Relaxed structures: BiTlF6

In BiTlF6, one Bi atom in 4 was replaced by Sn, Sb or Pb. All runs used one cell of 32 atoms, in which the atoms and the lattice relaxed.

BiTlF6 (R-3), relaxed in vdW-DF3-opt2 (Quantum ESPRESSO):
{"group": "R-3", "cell": {"a": 5.38, "c": 16.12}, "sites": [["Bi", "3b", 0, 0, 0.5], ["F", "18f", 0.0009, 0.3244, 0.9176], ["Tl", "3a", 0, 0, 0]]}

Sn substituting for Bi in BiTlF6 (R-3), 1 in 4, spin-polarized, relaxed in r2SCAN (VASP):
{"group": "R-3", "cell": {"a": 10.766, "c": 16.09}, "sites": [["Bi", "9d", 0, 0.5, 0.5], ["F", "18f", 0.0008, 0.8393, 0.9179], ["F", "18f", 0.0029, 0.6635, 0.4107], ["F", "18f", 0.0075, 0.833, 0.249], ["F", "18f", 0.0144, 0.1573, 0.4276], ["Sn", "3b", 0, 0, 0.5], ["Tl", "3a", 0, 0, 0], ["Tl", "9e", 0, 0.5, 0]]}

Sn substituting for Bi in BiTlF6 (R-3), 1 in 4, spin-polarized, relaxed in PBEsol (VASP) (doubtful: it relaxed to a cell whose proportions differ from the given one's by over 8%):
{"group": "R-3", "cell": {"a": 11.631, "c": 15.374}, "sites": [["Bi", "9d", 0, 0.5, 0.5], ["F", "18f", 0.0046, 0.6967, 0.7426], ["F", "18f", 0.0082, 0.81, 0.2465], ["F", "18f", 0.0225, 0.8599, 0.9174], ["F", "18f", 0.0356, 0.1554, 0.4247], ["Sn", "3b", 0, 0, 0.5], ["Tl", "3a", 0, 0, 0], ["Tl", "9e", 0, 0.5, 0]]}

Sb substituting for Bi in BiTlF6 (R-3), 1 in 4, relaxed in r2SCAN (VASP):
{"group": "R-3", "cell": {"a": 10.826, "c": 16.03}, "sites": [["Bi", "9d", 0, 0.5, 0.5], ["F", "18f", 0.0007, 0.6737, 0.7448], ["F", "18f", 0.0024, 0.8414, 0.9175], ["F", "18f", 0.0071, 0.8307, 0.25], ["F", "18f", 0.0166, 0.1684, 0.4193], ["Sb", "3b", 0, 0, 0.5], ["Tl", "3a", 0, 0, 0], ["Tl", "9e", 0, 0.5, 0]]}

Sb substituting for Bi in BiTlF6 (R-3), 1 in 4, relaxed in PBEsol (VASP) (doubtful: it relaxed to a cell whose proportions differ from the given one's by over 8%):
{"group": "R-3", "cell": {"a": 11.727, "c": 15.328}, "sites": [["Bi", "9d", 0, 0.5, 0.5], ["F", "18f", 0.0029, 0.6988, 0.7433], ["F", "18f", 0.0077, 0.8069, 0.2474], ["F", "18f", 0.0261, 0.8634, 0.9174], ["F", "18f", 0.042, 0.1661, 0.4191], ["Sb", "3b", 0, 0, 0.5], ["Tl", "3a", 0, 0, 0], ["Tl", "9e", 0, 0.5, 0]]}

Sb substituting for Bi in BiTlF6 (R-3), 1 in 4, relaxed in vdW-DF3-opt2 (Quantum ESPRESSO):
{"group": "R-3", "cell": {"a": 10.754, "c": 16.056}, "sites": [["Bi", "9d", 0, 0.5, 0.5], ["F", "18f", 0.0003, 0.3317, 0.2542], ["F", "18f", 0.002, 0.1633, 0.0827], ["F", "18f", 0.0065, 0.8353, 0.25], ["F", "18f", 0.0098, 0.1688, 0.419], ["Sb", "3b", 0, 0, 0.5], ["Tl", "3a", 0, 0, 0], ["Tl", "9e", 0, 0.5, 0]]}

Pb substituting for Bi in BiTlF6 (R-3), 1 in 4, spin-polarized, relaxed in r2SCAN (VASP):
{"group": "R-3", "cell": {"a": 10.782, "c": 16.087}, "sites": [["Bi", "9d", 0, 0.5, 0.5], ["F", "18f", 0.0021, 0.3284, 0.2534], ["F", "18f", 0.0023, 0.841, 0.9178], ["F", "18f", 0.0064, 0.8311, 0.2504], ["F", "18f", 0.0087, 0.171, 0.4165], ["Pb", "3b", 0, 0, 0.5], ["Tl", "3a", 0, 0, 0], ["Tl", "9e", 0, 0.5, 0]]}

Pb substituting for Bi in BiTlF6 (R-3), 1 in 4, spin-polarized, relaxed in PBEsol (VASP) (doubtful: it relaxed to a cell whose proportions differ from the given one's by over 8%):
{"group": "R-3", "cell": {"a": 11.337, "c": 15.6}, "sites": [["Bi", "9d", 0, 0.5, 0.5], ["F", "18f", 0.0015, 0.3148, 0.253], ["F", "18f", 0.0053, 0.8169, 0.25], ["F", "18f", 0.0161, 0.8537, 0.9176], ["F", "18f", 0.0218, 0.1701, 0.4163], ["Pb", "3b", 0, 0, 0.5], ["Tl", "3a", 0, 0, 0], ["Tl", "9e", 0, 0.5, 0]]}
